Relaxed structures from a DFT study of interstitial Zr in Si (Fd-3m)

They can include metastable forms and reference structures, such as a clean host or a free molecule. Learned potentials proposed many of the starting structures, and made any amorphous part.

A periodic cell (Si216Zr, net moment 2 μB), relaxed in HSE06:
217
Lattice="16.3327 0 0 0 0 16.3327 0 -16.3327 0" pbc="T T T"
Si 6.124 -15.653 0.68
Si 0.685 -15.645 0.687
Si 3.406 -12.927 0.681
Si 8.832 -12.916 0.663
Si 14.31 -12.907 0.697
Si 0.689 -10.2 0.681
Si 6.124 -10.207 0.678
Si 11.57 -10.207 0.68
Si 3.411 -7.494 0.679
Si 8.844 -7.489 0.681
Si 14.291 -7.487 0.68
Si 0.706 -4.789 0.664
Si 6.117 -4.773 0.681
Si 11.562 -4.768 0.687
Si 8.823 -2.061 0.697
Si 3.404 -2.042 0.68
Si 11.493 -15.576 0.757
Si 14.37 -2.12 0.81
Si 4.765 -14.291 2.041
Si 15.655 -14.287 2.045
Si 2.043 -11.568 2.042
Si 7.481 -11.565 2.041
Si 12.936 -11.557 2.047
Si 4.767 -8.851 2.042
Si 10.208 -8.848 2.041
Si 15.654 -8.845 2.042
Si 2.055 -6.138 2.042
Si 7.485 -6.126 2.042
Si 12.925 -6.132 2.042
Si 4.762 -3.405 2.041
Si 10.204 -3.406 2.045
Si 2.049 -0.676 2.042
Si 7.473 -0.687 2.047
Si 10.157 -14.241 2.092
Si 15.721 -3.472 2.102
Si 12.95 -0.7 2.153
Si 3.406 -15.651 3.406
Si 8.832 -15.669 3.417
Si 14.311 -15.635 3.426
Si 0.683 -12.929 3.403
Si 6.125 -12.931 3.401
Si 11.586 -12.916 3.417
Si 3.404 -10.209 3.402
Si 8.848 -10.208 3.401
Si 14.294 -10.2 3.409
Si 0.682 -7.488 3.402
Si 6.126 -7.488 3.402
Si 11.568 -7.489 3.406
Si 3.404 -4.765 3.402
Si 8.846 -4.766 3.403
Si 14.278 -4.783 3.421
Si 11.552 -2.061 3.426
Si 0.7 -2.028 3.421
Si 6.117 -2.045 3.409
Si 2.043 -14.291 4.765
Si 7.481 -14.291 4.768
Si 12.936 -14.286 4.776
Si 4.765 -11.569 4.763
Si 10.208 -11.565 4.768
Si 15.653 -11.568 4.764
Si 2.043 -8.848 4.763
Si 7.486 -8.848 4.763
Si 12.931 -8.845 4.767
Si 4.765 -6.127 4.763
Si 10.207 -6.126 4.765
Si 15.654 -6.134 4.772
Si 2.051 -3.405 4.772
Si 7.485 -3.404 4.764
Si 12.925 -3.41 4.776
Si 4.762 -0.681 4.767
Si 10.202 -0.687 4.776
Si 15.659 -0.676 4.776
Si 0.689 -15.652 6.133
Si 6.124 -15.655 6.126
Si 11.57 -15.653 6.126
Si 3.404 -12.931 6.124
Si 8.848 -12.931 6.125
Si 14.294 -12.924 6.133
Si 0.682 -10.209 6.124
Si 6.126 -10.209 6.124
Si 11.571 -10.207 6.126
Si 3.403 -7.487 6.124
Si 8.847 -7.488 6.124
Si 14.291 -7.49 6.13
Si 0.681 -4.765 6.125
Si 6.125 -4.765 6.124
Si 11.568 -4.773 6.133
Si 3.407 -2.042 6.13
Si 8.841 -2.045 6.133
Si 14.291 -2.042 6.125
Si 4.767 -14.29 7.482
Si 10.208 -14.291 7.485
Si 15.654 -14.291 7.488
Si 2.043 -11.569 7.484
Si 7.486 -11.569 7.485
Si 12.931 -11.565 7.488
Si 10.207 -8.851 7.482
Si 4.764 -8.848 7.485
Si 15.655 -8.848 7.485
Si 2.043 -6.126 7.486
Si 7.486 -6.127 7.484
Si 12.931 -6.13 7.488
Si 4.764 -3.406 7.485
Si 10.208 -3.405 7.488
Si 15.653 -3.404 7.484
Si 2.047 -0.682 7.488
Si 7.482 -0.681 7.488
Si 12.931 -0.682 7.486
Si 3.41 -15.654 8.839
Si 8.844 -15.651 8.843
Si 14.291 -15.652 8.846
Si 0.682 -12.93 8.845
Si 6.126 -12.931 8.845
Si 11.568 -12.927 8.843
Si 3.403 -10.209 8.846
Si 8.847 -10.209 8.845
Si 14.291 -10.203 8.843
Si 0.681 -7.486 8.846
Si 6.125 -7.487 8.846
Si 11.57 -7.494 8.839
Si 3.403 -4.765 8.846
Si 8.847 -4.765 8.845
Si 14.294 -4.768 8.843
Si 0.685 -2.044 8.843
Si 6.119 -2.042 8.843
Si 11.569 -2.042 8.846
Si 2.055 -14.29 10.195
Si 7.485 -14.291 10.206
Si 12.925 -14.291 10.201
Si 4.765 -11.569 10.206
Si 10.207 -11.568 10.206
Si 15.654 -11.561 10.198
Si 2.043 -8.847 10.207
Si 7.486 -8.848 10.206
Si 12.931 -8.845 10.203
Si 4.764 -6.126 10.207
Si 10.207 -6.138 10.195
Si 15.654 -6.126 10.207
Si 2.042 -3.405 10.207
Si 7.478 -3.405 10.198
Si 12.935 -3.405 10.198
Si 4.761 -0.682 10.203
Si 10.208 -0.676 10.201
Si 15.654 -0.686 10.198
Si 0.706 -15.669 11.543
Si 14.278 -12.912 11.549
Si 11.586 -4.789 11.543
Si 8.828 -2.028 11.549
Si 6.117 -15.652 11.56
Si 11.562 -15.645 11.564
Si 3.404 -12.93 11.567
Si 8.846 -12.929 11.567
Si 0.681 -10.208 11.568
Si 6.125 -10.209 11.567
Si 11.568 -10.2 11.56
Si 3.403 -7.486 11.568
Si 8.847 -7.488 11.567
Si 14.294 -7.49 11.564
Si 0.681 -4.765 11.568
Si 6.124 -4.765 11.568
Si 14.302 -2.052 11.559
Si 3.407 -2.044 11.564
Si 4.762 -14.291 12.928
Si 10.204 -14.287 12.927
Si 15.721 -14.231 12.861
Si 2.051 -11.561 12.928
Si 7.485 -11.568 12.929
Si 12.925 -11.557 12.923
Si 4.764 -8.848 12.927
Si 10.208 -8.845 12.928
Si 15.653 -8.849 12.929
Si 2.042 -6.126 12.928
Si 7.478 -6.134 12.928
Si 12.935 -6.135 12.928
Si 10.147 -3.472 12.861
Si 4.765 -3.404 12.929
Si 15.654 -3.404 12.928
Si 2.051 -0.686 12.928
Si 7.473 -0.676 12.923
Si 12.936 -0.686 12.88
Si 14.37 -15.523 14.212
Si 11.44 -2.12 14.212
Si 3.404 -15.652 14.291
Si 8.823 -15.636 14.271
Si 0.7 -12.912 14.305
Si 6.117 -12.924 14.288
Si 11.552 -12.907 14.271
Si 3.407 -10.203 14.291
Si 8.841 -10.2 14.288
Si 14.292 -10.208 14.29
Si 0.685 -7.49 14.288
Si 6.119 -7.49 14.291
Si 11.569 -7.487 14.291
Si 3.407 -4.768 14.288
Si 8.828 -4.783 14.305
Si 14.302 -4.774 14.28
Si 0.69 -2.052 14.28
Si 6.124 -2.042 14.291
Si 7.473 -14.286 15.646
Si 12.95 -14.18 15.632
Si 10.202 -11.557 15.646
Si 15.654 -6.135 15.647
Si 12.936 -3.453 15.646
Si 2.051 -3.405 15.647
Si 10.097 -0.7 15.632
Si 15.702 -0.686 15.646
Si 2.049 -14.291 15.657
Si 4.762 -11.565 15.651
Si 15.659 -11.557 15.657
Si 2.047 -8.845 15.651
Si 7.482 -8.845 15.651
Si 12.931 -8.847 15.651
Si 4.761 -6.13 15.651
Si 10.208 -6.132 15.657
Si 7.473 -3.41 15.657
Si 4.763 -0.682 15.651
Zr 12.921 -0.672 15.661
